Relaxed crystal structures

CaScO2 (R-3m), relaxed in r2SCAN:
{"group": "R-3m", "cell": {"a": 3.226, "c": 16.144}, "sites": [["Ca", "3a", 0, 0, 0], ["Sc", "3b", 0, 0, 0.5], ["O", "6c", 0, 0, 0.2423]]}

Sc5ON4 (I4/m), relaxed in r2SCAN:
{"group": "I4/m", "cell": {"a": 7.091, "c": 4.481}, "sites": [["O", "2a", 0, 0, 0], ["N", "8h", 0.2021, 0.4005, 0], ["Sc", "2b", 0, 0, 0.5], ["Sc", "8h", 0.3056, 0.1035, 0]]}

Cs4Sc3O6 (P-31m), relaxed in r2SCAN:
{"group": "P-31m", "cell": {"a": 5.676, "c": 11.551}, "sites": [["Sc", "1a", 0, 0, 0], ["Sc", "2c", "1/3", "2/3", 0], ["O", "6k", 0.3373, 0, 0.0926], ["Cs", "4h", "1/3", "2/3", 0.2817]]}

Ca4Sc3Ir2O4 (I4/mmm), relaxed in r2SCAN:
{"group": "I4/mmm", "cell": {"a": 3.368, "c": 35.502}, "sites": [["Sc", "2a", 0, 0, 0], ["Sc", "4e", 0, 0, 0.084], ["Ir", "4e", 0, 0, 0.4536], ["O", "4e", 0, 0, 0.1468], ["Ca", "4e", 0, 0, 0.3508], ["Ca", "4e", 0, 0, 0.2164], ["O", "4e", 0, 0, 0.284]]}

Ca4Sc2Ir3O4 (I4/mmm), relaxed in r2SCAN:
{"group": "I4/mmm", "cell": {"a": 3.301, "c": 35.04}, "sites": [["Ir", "2a", 0, 0, 0], ["Ir", "4e", 0, 0, 0.0852], ["Sc", "4e", 0, 0, 0.4545], ["O", "4e", 0, 0, 0.148], ["Ca", "4e", 0, 0, 0.3549], ["Ca", "4e", 0, 0, 0.2155], ["O", "4e", 0, 0, 0.2849]]}

Ba2ScIr2O2 (I4/mmm), relaxed in r2SCAN:
{"group": "I4/mmm", "cell": {"a": 3.939, "c": 35.301}, "sites": [["Ir", "4c", 0, 0.5, 0], ["Sc", "4e", 0, 0, 0.0659], ["Ir", "4e", 0, 0, 0.4517], ["O", "4e", 0, 0, 0.1247], ["Ba", "4e", 0, 0, 0.368], ["Ba", "4e", 0, 0, 0.2111], ["O", "4e", 0, 0, 0.2853]]}

Ba4Sc3O8 (I4/mmm), relaxed in r2SCAN:
{"group": "I4/mmm", "cell": {"a": 4.168, "c": 29.15}, "sites": [["Sc", "2a", 0, 0, 0], ["O", "4c", 0, 0.5, 0], ["Ba", "4e", 0, 0, 0.4313], ["O", "8g", 0, 0.5, 0.1298], ["Sc", "4e", 0, 0, 0.1416], ["O", "4e", 0, 0, 0.209], ["Ba", "4e", 0, 0, 0.2997]]}

Ba2ScIrO3 (Cmcm), relaxed in r2SCAN:
{"group": "Cmcm", "cell": {"a": 4.194, "b": 29.482, "c": 4.264}, "sites": [["Ir", "4c", 0, 0.0146, 0.25], ["Ba", "4c", 0, 0.4256, 0.25], ["Ba", "4c", 0, 0.2987, 0.25], ["Sc", "4c", 0, 0.1433, 0.25], ["O", "4c", 0, 0.6326, 0.25], ["O", "4c", 0, 0.8667, 0.25], ["O", "4c", 0, 0.2096, 0.25]]}

Sc3ON2 (Immm), relaxed in r2SCAN:
{"group": "Immm", "cell": {"a": 3.164, "b": 9.504, "c": 4.473}, "sites": [["O", "2a", 0, 0, 0], ["N", "4g", 0, 0.3338, 0], ["Sc", "2c", 0.5, 0.5, 0], ["Sc", "4h", 0, 0.3273, 0.5]]}

Sc2ON (I41/amd), relaxed in r2SCAN:
{"group": "I4_1/amd", "origin": 1, "cell": {"a": 4.462, "c": 8.96}, "sites": [["O", "4a", 0, 0, 0], ["N", "4b", 0, 0, 0.5], ["Sc", "8e", 0, 0, 0.2564]]}

Sc5O2N3 (C2/m), relaxed in r2SCAN:
{"group": "I2/m", "cell": {"a": 7.068, "b": 4.468, "c": 7.084, "beta": 90.01}, "sites": [["N", "2a", 0, 0, 0], ["O", "4i", 0.2003, 0, 0.3984], ["N", "4i", 0.5985, 0, 0.198], ["Sc", "2b", 0, 0.5, 0], ["Sc", "4i", 0.303, 0, 0.0938], ["Sc", "4i", 0.8975, 0, 0.2911]]}

Sc5O2N3 (R-3m), relaxed in r2SCAN:
{"group": "R-3m", "cell": {"a": 3.163, "c": 38.835}, "sites": [["N", "3a", 0, 0, 0], ["N", "6c", 0, 0, 0.2012], ["O", "6c", 0, 0, 0.4001], ["Sc", "3b", 0, 0, 0.5], ["Sc", "6c", 0, 0, 0.1018], ["Sc", "6c", 0, 0, 0.3017]]}

Sc7O3N4 (R-3m), relaxed in r2SCAN:
{"group": "R-3m", "cell": {"a": 3.161, "c": 54.378}, "sites": [["O", "3a", 0, 0, 0], ["O", "6c", 0, 0, 0.4286], ["N", "6c", 0, 0, 0.142], ["N", "6c", 0, 0, 0.2857], ["Sc", "3b", 0, 0, 0.5], ["Sc", "6c", 0, 0, 0.0702], ["Sc", "6c", 0, 0, 0.2129], ["Sc", "6c", 0, 0, 0.3583]]}

Sc7O3N4 (R3), relaxed in r2SCAN:
{"group": "R3", "cell": {"a": 8.365, "c": 7.751}, "sites": [["N", "3a", 0, 0, 0], ["O", "9b", 0.4303, 0.1455, 0.003], ["N", "9b", 0.5719, 0.8582, 0.0039], ["Sc", "3a", 0, 0, 0.4926], ["Sc", "9b", 0.4322, 0.1499, 0.5028], ["Sc", "9b", 0.5716, 0.8616, 0.5068]]}

Sc7O3N4 (R3m), relaxed in r2SCAN:
{"group": "R3m", "cell": {"a": 6.315, "c": 15.452}, "sites": [["O", "9b", 0.5084, 0.4916, 0], ["N", "9b", 0.4936, 0.5064, 0.4931], ["N", "3a", 0, 0, 0.4968], ["Sc", "3a", 0, 0, 0.7482], ["Sc", "9b", 0.4993, 0.5007, 0.243], ["Sc", "9b", 0.5, 0.5, 0.7517]]}
